Relaxed structures from a DFT study of these cases:
- interstitial Cl in Cu3Al (Pmmn)
- Cl on Al's site in Cu3Al (Pmmn)
- Cl on Cu's site in Cu3Al (Pmmn)

They can include metastable forms and reference structures, such as a clean host or a free molecule. Learned potentials proposed many of the starting structures, and made any amorphous part.

A periodic cell (Al48ClCu144), relaxed in r2SCAN:
193
Lattice="0 -10.2791 -8.9549 0 -10.2791 8.9549 -12.5612 0 8.9549" pbc="T T T"
Cu -2.212 -10.279 -7.283
Al -4.244 -10.279 -5.92
Cu -2.092 -11.582 -5.184
Cu -2.092 -8.976 -5.184
Cu -4.181 -11.573 -3.731
Cu -4.181 -8.985 -3.731
Cu -2.097 -15.398 -2.988
Al -2.09 -12.848 -2.972
Cu -6.257 -10.279 -2.999
Cu -2.087 -10.279 -2.999
Al -2.09 -7.711 -2.972
Cu -2.097 -5.16 -2.988
Al -4.196 -15.389 -1.507
Cu -4.185 -12.837 -1.486
Al -8.328 -10.279 -1.505
Al -4.182 -10.279 -1.498
Cu -4.185 -7.721 -1.486
Al -4.196 -5.169 -1.507
Cu -2.07 -16.526 -0.721
Cu -6.277 -14.132 -0.732
Cu -2.095 -14.081 -0.733
Cu -6.267 -11.558 -0.734
Cu -2.094 -11.546 -0.744
Cu -6.267 -9 -0.734
Cu -2.094 -9.012 -0.744
Cu -2.095 -6.477 -0.733
Cu -6.277 -6.426 -0.732
Cu -2.07 -4.032 -0.721
Cu -4.191 -16.71 0.716
Cu 0.001 -16.67 0.731
Cu -8.359 -14.128 0.728
Cu -4.188 -14.128 0.736
Cu -0.005 -14.122 0.732
Cu -8.339 -11.567 0.746
Cu -4.184 -11.568 0.738
Cu -0.002 -11.568 0.726
Cu -8.339 -8.992 0.746
Cu -4.184 -8.99 0.738
Cu -0.002 -8.99 0.726
Cu -8.359 -6.43 0.728
Cu -4.188 -6.43 0.736
Cu -0.005 -6.436 0.732
Cu 0.001 -3.888 0.731
Cu -4.191 -3.848 0.716
Cu -6.281 -15.415 1.49
Cu -2.101 -15.361 1.517
Al -10.402 -12.889 1.533
Al -6.269 -12.848 1.505
Al -2.096 -12.828 1.491
Cu -10.437 -10.279 1.509
Cu -6.263 -10.279 1.497
Cu -2.099 -10.279 1.481
Al -10.402 -7.669 1.533
Al -6.269 -7.71 1.505
Al -2.096 -7.73 1.491
Cu -2.101 -5.197 1.517
Cu -6.281 -5.144 1.49
Al -2.107 -17.885 1.591
Al -2.107 -2.674 1.591
Al -0.006 -10.279 2.949
Cu -4.206 -17.98 3.01
Al -8.379 -15.413 2.971
Al -4.19 -15.427 2.971
Al 0 -15.422 2.971
Cu -12.554 -12.865 3.038
Cu -4.188 -12.85 2.993
Cu -0.007 -12.86 2.963
Cu -8.352 -12.848 3.003
Al -8.361 -10.279 2.989
Al -4.186 -10.279 2.986
Cu -12.554 -7.693 3.038
Cu -8.352 -7.71 3.003
Cu -4.188 -7.708 2.993
Cu -0.007 -7.698 2.963
Al -8.379 -5.145 2.971
Al -4.19 -5.131 2.971
Al 0 -5.136 2.971
Cu -4.206 -2.578 3.01
Al -12.54 -10.279 3.061
Cu -6.28 -19.264 3.734
Cu -6.289 -16.69 3.746
Cu -6.282 -14.145 3.737
Cu -2.094 -14.132 3.747
Cu -6.274 -11.556 3.747
Cu -2.105 -11.568 3.713
Cu -6.274 -9.002 3.747
Cu -2.105 -8.99 3.713
Cu -6.282 -6.413 3.737
Cu -2.094 -6.426 3.747
Cu -6.289 -3.869 3.746
Cu -6.28 -1.294 3.734
Cu -2.099 -16.673 3.777
Cu -10.466 -14.148 3.754
Cu -10.452 -11.568 3.753
Cu -10.452 -8.99 3.753
Cu -10.466 -6.41 3.754
Cu -2.099 -3.885 3.777
Cu -0.02 -11.615 5.14
Cu -0.02 -8.944 5.14
Cu -8.296 -19.21 5.19
Cu -8.371 -16.693 5.208
Cu -4.195 -16.71 5.215
Cu -12.556 -14.128 5.22
Cu -8.384 -14.134 5.213
Cu -4.198 -14.144 5.195
Cu -12.554 -11.574 5.24
Cu -8.386 -11.567 5.219
Cu -4.187 -11.57 5.232
Cu -12.554 -8.984 5.24
Cu -8.386 -8.992 5.219
Cu -4.187 -8.988 5.232
Cu -12.556 -6.431 5.22
Cu -8.384 -6.424 5.213
Cu -4.198 -6.415 5.195
Cu -8.371 -3.865 5.208
Cu -4.195 -3.849 5.215
Cu -8.296 -1.348 5.19
Cu -2.105 -10.279 5.886
Al -10.459 -18.011 5.975
Al -6.258 -17.975 5.983
Cu -10.468 -15.435 5.971
Cu -6.284 -15.412 5.968
Al -10.47 -12.858 5.981
Al -2.1 -12.896 5.95
Al -6.326 -12.848 5.951
Cu -10.473 -10.279 5.964
Cu -6.301 -10.279 5.968
Al -10.47 -7.7 5.981
Al -6.326 -7.71 5.951
Al -2.1 -7.662 5.95
Cu -10.468 -5.123 5.971
Cu -6.284 -5.146 5.968
Al -6.258 -2.583 5.983
Al -10.459 -2.547 5.975
Cu -12.552 -17.939 7.446
Al -12.548 -15.38 7.446
Cu -4.34 -12.915 7.41
Cu -4.34 -7.643 7.41
Al -12.548 -5.178 7.446
Cu -12.552 -2.62 7.446
Cu -8.352 -17.985 7.459
Al -8.38 -15.422 7.451
Cu -8.393 -12.854 7.468
Cu -12.555 -12.833 7.469
Al -12.56 -10.279 7.459
Al -8.39 -10.279 7.456
Al -4.27 -10.279 7.483
Cu -12.555 -7.725 7.469
Cu -8.393 -7.704 7.468
Al -8.38 -5.136 7.451
Cu -8.352 -2.574 7.459
Cu -10.461 -16.699 8.221
Cu -6.316 -14.159 8.226
Cu -10.468 -14.142 8.219
Cu -2.392 -12.005 8.245
Cu -10.47 -11.56 8.214
Cu -6.329 -11.565 8.229
Cu -10.47 -8.999 8.214
Cu -6.329 -8.993 8.229
Cu -2.392 -8.553 8.245
Cu -10.468 -6.416 8.219
Cu -6.316 -6.399 8.226
Cu -10.461 -3.859 8.221
Cu -10.391 -19.254 8.253
Cu -10.391 -1.305 8.253
Cl -1.1 -10.279 8.502
Cu -8.382 -14.136 9.688
Cu -8.393 -11.571 9.698
Cu -4.25 -11.565 9.745
Cu -8.393 -8.987 9.698
Cu -4.25 -8.994 9.745
Cu -8.382 -6.422 9.688
Cu -12.422 -19.123 9.844
Cu -12.422 -1.435 9.844
Cu -10.465 -15.413 10.443
Al -10.475 -12.857 10.436
Cu -10.472 -10.279 10.43
Al -10.475 -7.701 10.436
Cu -10.465 -5.145 10.443
Al -6.297 -12.866 10.454
Cu -6.323 -10.279 10.455
Al -6.297 -7.692 10.454
Cu -8.375 -12.861 11.929
Cu -8.375 -7.697 11.929
Al -8.387 -10.279 11.955
Cu -10.47 -11.589 12.642
Cu -10.47 -8.969 12.642
Cu -10.468 -14.139 12.696
Cu -10.468 -6.419 12.696
Cu -12.555 -14.152 14.149
Cu -12.555 -6.406 14.149
Cu -10.197 -10.279 14.698
Al -12.044 -10.279 15.999

A periodic cell (Al48ClCu144), relaxed in r2SCAN:
193
Lattice="0 -10.2791 -8.9549 0 -10.2791 8.9549 -12.5612 0 8.9549" pbc="T T T"
Al 0 -10.279 -5.954
Cu 0 -12.862 -5.93
Cu 0 -7.696 -5.93
Cu -2.097 -11.563 -5.225
Cu -2.097 -8.996 -5.225
Cu 0 -14.044 -3.733
Cu -4.197 -11.564 -3.743
Cu 0 -11.549 -3.747
Cu -4.197 -8.994 -3.743
Cu 0 -9.009 -3.747
Cu 0 -6.515 -3.733
Cu -2.126 -15.366 -2.968
Al -2.103 -12.824 -2.988
Cu -6.288 -10.279 -2.984
Cu -2.107 -10.279 -3.01
Al -2.103 -7.734 -2.988
Cu -2.126 -5.192 -2.968
Cu 0 -17.934 -1.457
Al 0 -15.366 -1.478
Cu -4.192 -12.848 -1.489
Cu 0 -12.825 -1.511
Al -4.196 -10.279 -1.505
Al 0 -10.279 -1.537
Cu -4.192 -7.71 -1.489
Cu 0 -7.734 -1.511
Al 0 -5.193 -1.478
Cu 0 -2.625 -1.457
Al -8.325 -10.279 -1.44
Cu -2.107 -11.549 -0.761
Cu -2.107 -9.009 -0.761
Cu -2.097 -16.662 -0.709
Cu -6.278 -14.143 -0.731
Cu -2.109 -14.117 -0.743
Cu -6.271 -11.566 -0.725
Cu -6.271 -8.992 -0.725
Cu -6.278 -6.415 -0.731
Cu -2.109 -6.441 -0.743
Cu -2.097 -3.896 -0.709
Cu -4.191 -16.703 0.743
Cu -8.37 -14.134 0.743
Cu -4.198 -14.133 0.73
Cu 0 -14.121 0.68
Cu -4.193 -11.567 0.738
Cu 0 -11.555 0.653
Cu -4.193 -8.991 0.738
Cu 0 -9.003 0.653
Cu -8.37 -6.424 0.743
Cu -4.198 -6.425 0.73
Cu 0 -6.437 0.68
Cu -4.191 -3.855 0.743
Cu 0 -16.65 0.753
Cu -8.375 -11.575 0.761
Cu -8.375 -8.984 0.761
Cu 0 -3.908 0.753
Cu 0 -19.12 0.872
Cu 0 -1.438 0.872
Al -2.114 -17.949 1.529
Cu -6.281 -15.419 1.496
Cu -2.099 -15.386 1.505
Al -10.447 -12.888 1.529
Al -6.285 -12.85 1.503
Al -2.117 -12.841 1.456
Cu -10.497 -10.279 1.467
Cu -6.289 -10.279 1.491
Cu -2.104 -10.279 1.462
Al -10.447 -7.67 1.529
Al -6.285 -7.709 1.503
Al -2.117 -7.717 1.456
Cu -2.099 -5.172 1.505
Cu -6.281 -5.14 1.496
Al -2.114 -2.609 1.529
Cu 0.001 -12.901 2.761
Cu 0.001 -7.657 2.761
Al -0.001 -10.279 2.872
Cu -4.193 -17.982 3.003
Al -8.381 -15.424 2.985
Al -4.18 -15.413 2.985
Al 0 -15.442 2.962
Cu -8.368 -12.855 3.003
Cu -4.199 -12.861 2.977
Al -8.382 -10.279 2.98
Al -4.202 -10.279 2.978
Cu -8.368 -7.703 3.003
Cu -4.199 -7.697 2.977
Al -8.381 -5.134 2.985
Al -4.18 -5.145 2.985
Al 0 -5.116 2.962
Cu -4.193 -2.576 3.003
Al -4.179 0 2.979
Cu -6.277 -19.278 3.743
Cu -6.28 -16.696 3.743
Cu -6.281 -14.141 3.743
Cu -10.464 -11.563 3.73
Cu -6.283 -11.559 3.744
Cu -2.128 -11.561 3.699
Cu -10.464 -8.996 3.73
Cu -6.283 -8.999 3.744
Cu -2.128 -8.997 3.699
Cu -6.281 -6.417 3.743
Cu -6.28 -3.863 3.743
Cu -6.277 -1.28 3.743
Cu -2.097 -16.676 3.756
Cu -10.464 -14.161 3.756
Cu -2.064 -14.106 3.761
Cu -2.064 -6.452 3.761
Cu -10.464 -6.397 3.756
Cu -2.097 -3.882 3.756
Cu -0.002 -12.182 4.903
Cu -0.002 -8.376 4.903
Cu -8.35 -19.238 5.204
Cu -8.364 -16.691 5.208
Cu -4.201 -16.719 5.216
Cu -8.36 -14.119 5.216
Cu -4.197 -14.146 5.208
Cu -8.364 -11.564 5.212
Cu -4.21 -11.598 5.204
Cu -8.364 -8.994 5.212
Cu -4.21 -8.96 5.204
Cu -8.36 -6.44 5.216
Cu -4.197 -6.412 5.208
Cu -8.364 -3.868 5.208
Cu -4.201 -3.84 5.216
Cu -8.35 -1.32 5.204
Cu 0 -14.398 5.256
Cu 0 -6.16 5.256
Cu -10.454 -10.279 5.945
Al -6.281 -17.987 5.981
Al -10.429 -17.916 6.021
Cu -10.435 -15.366 5.986
Cu -6.28 -15.419 5.968
Al -6.28 -12.85 5.981
Al -2.133 -12.921 6.022
Al -10.458 -12.824 5.967
Cu -6.273 -10.279 5.971
Cu -2.323 -10.279 6.01
Al -10.458 -7.734 5.967
Al -6.28 -7.708 5.981
Al -2.133 -7.637 6.022
Cu -10.435 -5.192 5.986
Cu -6.28 -5.14 5.968
Al -10.429 -2.642 6.021
Al -6.281 -2.572 5.981
Al -8.365 -10.279 7.45
Cu -8.354 -17.984 7.483
Al -8.366 -15.422 7.456
Al -4.195 -15.415 7.456
Cu -4.207 -12.853 7.483
Cu -8.369 -12.848 7.466
Al -4.235 -10.279 7.514
Cu -8.369 -7.71 7.466
Cu -4.207 -7.705 7.483
Al -8.366 -5.136 7.456
Al -4.195 -5.143 7.456
Cu -8.354 -2.574 7.483
Al -0.002 -10.279 8.027
Cu -10.445 -19.236 8.241
Cu -10.464 -16.663 8.245
Cu -10.452 -14.117 8.212
Cu -6.284 -14.143 8.224
Cu -6.29 -11.566 8.23
Cu -2.117 -11.602 8.241
Cu -10.454 -11.549 8.194
Cu -10.454 -9.009 8.194
Cu -6.29 -8.993 8.23
Cu -2.117 -8.956 8.241
Cu -10.452 -6.441 8.212
Cu -6.284 -6.415 8.224
Cu -10.464 -3.895 8.245
Cu -10.445 -1.323 8.241
Cu -8.363 -14.133 9.685
Cu -8.369 -11.567 9.693
Cu -4.186 -11.575 9.715
Cu -8.369 -8.991 9.693
Cu -4.186 -8.984 9.715
Cu -8.363 -6.425 9.685
Al -10.444 -12.841 10.411
Cu -10.457 -10.279 10.418
Cu -6.272 -10.279 10.446
Cu -2.064 -10.279 10.422
Al -10.444 -7.717 10.411
Cu -10.462 -15.387 10.46
Al -6.276 -12.85 10.458
Al -6.276 -7.708 10.458
Cu -10.462 -5.172 10.46
Cu -8.362 -12.861 11.932
Al -8.359 -10.279 11.933
Cu -8.362 -7.697 11.932
Cu -10.497 -14.106 12.716
Cu -10.434 -11.561 12.654
Cu -10.434 -8.997 12.654
Cu -10.497 -6.452 12.716
Cl -12.555 -10.279 14.803
Cu -10.233 -10.279 14.965

A periodic cell (Al48ClCu144), relaxed in r2SCAN:
193
Lattice="0 -10.2791 -8.9549 0 -10.2791 8.9549 -12.5612 0 8.9549" pbc="T T T"
Cu -2.093 -10.272 -7.433
Al -4.189 -10.277 -5.963
Al -0.001 -10.28 -5.939
Cu -0.004 -7.704 -5.934
Cu -2.095 -11.558 -5.189
Cu -2.094 -9.001 -5.211
Cu -4.185 -11.57 -3.727
Cu 0 -11.567 -3.721
Cu -4.178 -9 -3.739
Cu -0.001 -8.996 -3.726
Cu -2.092 -15.411 -2.982
Al -2.093 -12.851 -2.974
Cu -6.261 -10.278 -2.985
Cu -2.092 -10.287 -2.989
Al -2.091 -7.735 -2.984
Cu -2.102 -5.208 -2.989
Cu -0.002 -17.954 -1.486
Al 0 -15.408 -1.497
Cu -4.18 -12.85 -1.479
Cu -0.001 -12.846 -1.481
Al -8.321 -10.278 -1.488
Al -4.176 -10.279 -1.488
Al 0 -10.283 -1.494
Cu -4.179 -7.714 -1.483
Cu 0 -7.727 -1.485
Cu -2.09 -9.007 -0.753
Cu -2.097 -16.685 -0.735
Cu -6.268 -14.148 -0.736
Cu -2.094 -14.138 -0.746
Cu -6.253 -11.56 -0.728
Cu -2.093 -11.56 -0.749
Cu -6.253 -8.995 -0.728
Cu -6.262 -6.406 -0.734
Cu -2.097 -6.439 -0.744
Cu -2.085 -3.918 -0.74
Cu -4.19 -16.725 0.718
Cu 0.001 -16.686 0.741
Cu -8.362 -14.13 0.741
Cu -4.191 -14.141 0.724
Cu -8.346 -11.565 0.748
Cu 0 -11.567 0.726
Cu -4.175 -8.987 0.746
Cu -0.001 -8.983 0.731
Cu -8.375 -6.433 0.724
Cu -4.184 -6.407 0.723
Cu -4.186 -3.833 0.724
Cu -4.176 -11.569 0.753
Cu -8.291 -8.988 0.793
Cu 0 -3.86 0.772
Cu -0.032 -19.196 0.85
Al -2.091 -7.682 1.447
Al -2.111 -17.96 1.53
Cu -6.282 -15.429 1.48
Cu -2.097 -15.418 1.477
Al -10.452 -12.857 1.519
Al -6.278 -12.855 1.491
Al -2.101 -12.866 1.452
Cu -10.47 -10.254 1.451
Cu -6.253 -10.284 1.495
Cu -2.095 -10.283 1.455
Al -6.261 -7.687 1.496
Cu -2.093 -5.151 1.492
Cu -6.286 -5.135 1.487
Al -10.463 -7.664 1.554
Al -2.088 -2.624 1.621
Al -4.193 -15.442 2.944
Cu -0.008 -12.89 2.92
Cu -4.195 -18.001 2.985
Al -8.382 -15.425 2.972
Cu -12.547 -12.853 3.038
Cu -8.376 -12.851 2.993
Cu -4.204 -12.87 2.97
Al -8.389 -10.285 2.981
Al -4.181 -10.272 3.016
Cu -8.375 -7.692 2.999
Cu -4.191 -7.681 2.96
Al -8.375 -5.135 2.975
Al -4.188 -5.118 2.964
Al 0 -5.13 2.988
Cu -4.2 -2.565 3.009
Cu -2.061 -8.907 3.584
Cu -6.276 -19.277 3.746
Cu -6.278 -16.697 3.738
Cu -2.099 -16.701 3.75
Cu -2.1 -14.173 3.703
Cu -10.464 -14.144 3.75
Cu -6.31 -14.147 3.72
Cu -10.477 -11.553 3.728
Cu -6.299 -11.563 3.732
Cu -2.097 -11.611 3.66
Cu -10.474 -8.996 3.74
Cu -6.327 -8.992 3.709
Cu -6.278 -6.412 3.745
Cu -2.096 -6.392 3.734
Cu -6.28 -3.86 3.745
Cu -6.274 -1.278 3.742
Cu -10.466 -6.402 3.761
Cu -2.094 -3.868 3.776
Cu -8.354 -19.264 5.216
Cu -8.375 -16.707 5.199
Cu -4.193 -16.737 5.207
Cu -4.285 -14.22 5.158
Cu -0.025 -14.169 5.22
Cu -12.559 -14.123 5.231
Cu -8.384 -14.132 5.208
Cu -8.401 -11.57 5.206
Cu -4.268 -11.645 5.196
Cu -8.398 -8.983 5.208
Cu -4.367 -8.861 5.169
Cu -12.559 -6.448 5.212
Cu -8.382 -6.42 5.211
Cu -4.195 -6.383 5.203
Cu -8.363 -3.85 5.208
Cu -4.189 -3.842 5.219
Cu -8.334 -1.287 5.214
Cu -2.48 -10.071 5.551
Al -2.288 -13.053 5.883
Cu -6.333 -10.28 5.946
Al -10.458 -17.987 5.995
Al -6.254 -17.995 5.966
Cu -10.466 -15.416 5.964
Cu -6.311 -15.438 5.972
Al -6.328 -12.862 5.97
Al -10.476 -12.847 5.97
Cu -10.475 -10.277 5.96
Al -10.475 -7.709 5.978
Al -6.337 -7.678 5.992
Al -2.095 -7.663 5.953
Cu -10.465 -5.141 5.971
Cu -6.284 -5.128 5.968
Al -10.399 -2.58 5.986
Al -6.263 -2.569 5.977
Cl -1.061 -11.093 6.803
Cu -8.28 -17.938 7.431
Al -4.195 -15.421 7.442
Cu -4.24 -12.862 7.444
Al -4.276 -10.293 7.44
Cu -4.185 -7.727 7.448
Al -8.377 -15.4 7.454
Cu -8.394 -12.844 7.461
Al -8.392 -10.273 7.453
Cu -8.392 -7.709 7.469
Al -12.556 -5.194 7.456
Al -8.361 -5.148 7.451
Al -4.187 -5.148 7.451
Cu -12.443 -2.736 7.531
Cu -8.317 -2.584 7.471
Cu -10.465 -16.634 8.225
Cu -10.471 -14.12 8.216
Cu -6.29 -14.135 8.22
Cu -10.471 -11.554 8.212
Cu -6.326 -11.564 8.218
Cu -10.473 -9 8.219
Cu -6.303 -8.996 8.215
Cu -10.462 -6.434 8.222
Cu -6.279 -6.426 8.221
Cu -10.418 -3.91 8.243
Cu -10.364 -1.36 8.237
Cu -10.199 -19.072 8.308
Cu -2.099 -8.948 8.269
Cu -2.296 -11.75 8.518
Cu -12.558 -14.134 9.681
Cu -8.378 -14.126 9.685
Cu -8.387 -11.565 9.692
Cu -4.286 -11.561 9.744
Cu -8.38 -8.985 9.687
Cu -4.191 -9.002 9.68
Cu -12.552 -6.418 9.68
Cu -8.375 -6.43 9.688
Cu -12.549 -1.309 9.767
Al -10.465 -12.842 10.443
Cu -10.465 -10.273 10.436
Cu -6.301 -10.269 10.445
Cu -10.46 -15.396 10.453
Al -6.303 -12.857 10.462
Al -10.459 -7.712 10.457
Al -6.283 -7.713 10.452
Cu -10.468 -5.145 10.456
Al -12.558 -15.439 11.926
Cu -8.366 -12.852 11.943
Al -12.554 -10.263 11.894
Al -8.359 -10.267 11.93
Cu -12.542 -7.675 11.911
Cu -8.366 -7.706 11.942
Cu -10.475 -14.127 12.703
Cu -10.396 -11.547 12.659
Cu -10.455 -8.997 12.704
Cu -10.469 -6.426 12.704
Cu -12.404 -11.688 13.938
Cu -12.547 -8.939 14.124
Cu -12.556 -6.409 14.162
Cu -10.405 -10.281 14.921
Al -12.03 -10.014 16.772

A periodic cell (Al47ClCu144), relaxed in r2SCAN:
192
Lattice="0 -10.2791 -8.9549 0 -10.2791 8.9549 -12.5612 0 8.9549" pbc="T T T"
Al -4.188 -10.279 -5.965
Al 0 -10.279 -5.964
Cu 0 -12.86 -5.939
Cu 0 -7.698 -5.939
Cu -2.095 -11.558 -5.208
Cu -2.095 -9 -5.208
Cu 0 -14.13 -3.734
Cu -4.185 -11.569 -3.738
Cu 0 -11.567 -3.737
Cu -4.185 -8.989 -3.738
Cu 0 -8.991 -3.737
Cu 0 -6.429 -3.734
Al -2.094 -12.846 -2.979
Cu -6.273 -10.279 -2.993
Cu -2.093 -10.279 -2.986
Al -2.094 -7.712 -2.979
Cu 0 -17.915 -1.493
Al 0 -15.4 -1.501
Cu -4.186 -12.85 -1.486
Cu 0 -12.839 -1.488
Al -8.34 -10.279 -1.501
Al -4.187 -10.279 -1.498
Al 0 -10.279 -1.498
Cu -4.186 -7.708 -1.486
Cu 0 -7.719 -1.488
Al 0 -5.158 -1.501
Cu 0 -2.643 -1.493
Cu -2.093 -16.691 -0.736
Cu -6.274 -14.143 -0.733
Cu -2.094 -14.136 -0.738
Cu -6.274 -11.562 -0.733
Cu -2.094 -11.559 -0.736
Cu -6.274 -8.996 -0.733
Cu -2.094 -8.999 -0.736
Cu -6.274 -6.416 -0.733
Cu -2.094 -6.422 -0.738
Cu -2.093 -3.867 -0.736
Cu -4.191 -16.709 0.733
Cu 0 -16.697 0.738
Cu -8.37 -14.128 0.733
Cu -4.185 -14.13 0.736
Cu 0 -14.132 0.728
Cu -8.354 -11.566 0.748
Cu -4.186 -11.569 0.736
Cu 0 -11.57 0.734
Cu -8.354 -8.992 0.748
Cu -4.186 -8.989 0.736
Cu 0 -8.988 0.734
Cu -8.37 -6.43 0.733
Cu -4.185 -6.429 0.736
Cu 0 -6.426 0.728
Cu 0 -3.861 0.738
Cu -4.191 -3.849 0.733
Cu 0 -19.226 0.806
Cu 0 -1.333 0.806
Al -2.101 -17.983 1.508
Cu -6.281 -15.419 1.489
Cu -2.095 -15.416 1.489
Al -10.461 -12.854 1.508
Al -6.273 -12.852 1.503
Al -2.095 -12.848 1.496
Cu -10.462 -10.279 1.495
Cu -6.274 -10.279 1.492
Cu -2.095 -10.279 1.486
Al -10.461 -7.704 1.508
Al -6.273 -7.707 1.503
Al -2.095 -7.71 1.496
Cu -6.281 -5.14 1.489
Cu -2.095 -5.142 1.489
Al -2.101 -2.575 1.508
Cu -4.186 -17.99 2.989
Al -8.373 -15.418 2.976
Al -4.189 -15.42 2.976
Al 0 -15.42 2.976
Cu 0 -12.864 2.962
Cu -8.375 -12.848 2.989
Cu -4.183 -12.849 2.991
Al -8.373 -10.279 2.99
Al -4.188 -10.279 2.979
Al 0 -10.279 2.966
Cu -8.375 -7.711 2.989
Cu -4.183 -7.709 2.991
Cu 0 -7.694 2.962
Al -8.373 -5.141 2.976
Al -4.189 -5.138 2.976
Al 0 -5.139 2.976
Cu -4.186 -2.569 2.989
Cu -6.275 -19.277 3.737
Cu -6.28 -16.699 3.742
Cu -2.094 -16.701 3.74
Cu -10.467 -14.137 3.74
Cu -6.282 -14.139 3.742
Cu -2.094 -14.141 3.738
Cu -10.466 -11.558 3.747
Cu -6.287 -11.56 3.737
Cu -2.093 -11.562 3.736
Cu -10.466 -9 3.747
Cu -6.287 -8.998 3.737
Cu -2.093 -8.996 3.736
Cu -10.467 -6.422 3.74
Cu -6.282 -6.42 3.742
Cu -2.094 -6.417 3.738
Cu -6.28 -3.859 3.742
Cu -2.094 -3.857 3.74
Cu -6.275 -1.281 3.737
Cu -8.352 -19.256 5.208
Cu -8.371 -16.702 5.21
Cu -4.184 -16.71 5.211
Cu -8.377 -14.128 5.211
Cu -4.191 -14.135 5.21
Cu 0 -14.135 5.202
Cu -8.376 -11.569 5.217
Cu -4.209 -11.581 5.208
Cu 0 -11.603 5.153
Cu -8.376 -8.989 5.217
Cu -4.209 -8.977 5.208
Cu 0 -8.955 5.153
Cu -8.377 -6.431 5.211
Cu -4.191 -6.423 5.21
Cu 0 -6.423 5.202
Cu -8.371 -3.856 5.21
Cu -4.184 -3.849 5.211
Cu -8.352 -1.302 5.208
Cu -2.158 -10.279 5.918
Al -10.46 -17.977 5.967
Al -6.271 -17.986 5.976
Cu -10.47 -15.414 5.961
Cu -6.281 -15.419 5.967
Cu -2.092 -15.424 5.961
Al -6.29 -12.851 5.976
Al -2.101 -12.86 5.967
Al -10.468 -12.846 5.976
Cu -10.469 -10.279 5.969
Cu -6.288 -10.279 5.962
Al -10.468 -7.712 5.976
Al -6.29 -7.707 5.976
Al -2.101 -7.698 5.967
Cu -10.47 -5.144 5.961
Cu -6.281 -5.14 5.967
Cu -2.092 -5.135 5.961
Al -10.46 -2.581 5.967
Al -6.271 -2.572 5.976
Cu -8.352 -17.979 7.457
Al -8.379 -15.419 7.453
Al -4.183 -15.418 7.453
Cu -8.376 -12.85 7.468
Cu -4.209 -12.859 7.457
Al -8.375 -10.279 7.457
Al -4.221 -10.279 7.454
Cu -8.376 -7.708 7.468
Cu -4.209 -7.699 7.457
Al -8.379 -5.139 7.453
Al -4.183 -5.14 7.453
Cu -8.352 -2.58 7.457
Cl 0 -10.279 7.583
Cu -10.393 -19.236 8.239
Cu -10.468 -16.691 8.219
Cu -10.467 -14.136 8.216
Cu -6.287 -14.143 8.222
Cu -10.467 -11.559 8.219
Cu -6.287 -11.562 8.221
Cu -2.168 -11.601 8.239
Cu -10.467 -8.999 8.219
Cu -6.287 -8.996 8.221
Cu -2.168 -8.957 8.239
Cu -10.467 -6.422 8.216
Cu -6.287 -6.416 8.222
Cu -10.468 -3.867 8.219
Cu -10.393 -1.322 8.239
Cu -8.376 -14.13 9.691
Cu -8.375 -11.569 9.691
Cu -4.207 -11.566 9.703
Cu -8.375 -8.989 9.691
Cu -4.207 -8.992 9.703
Cu -8.376 -6.429 9.691
Cu -10.466 -15.416 10.444
Cu -10.466 -10.279 10.441
Cu -6.287 -10.279 10.447
Cu -2.099 -10.279 10.449
Cu -10.466 -5.142 10.444
Al -6.288 -12.852 10.458
Al -10.466 -12.848 10.45
Al -10.466 -7.71 10.45
Al -6.288 -7.707 10.458
Cu -8.378 -12.849 11.946
Al -8.373 -10.279 11.934
Cu -8.378 -7.709 11.946
Cu -10.467 -14.141 12.693
Cu -10.468 -11.562 12.691
Cu -10.468 -8.996 12.691
Cu -10.467 -6.417 12.693
Cu -10.404 -10.279 14.873
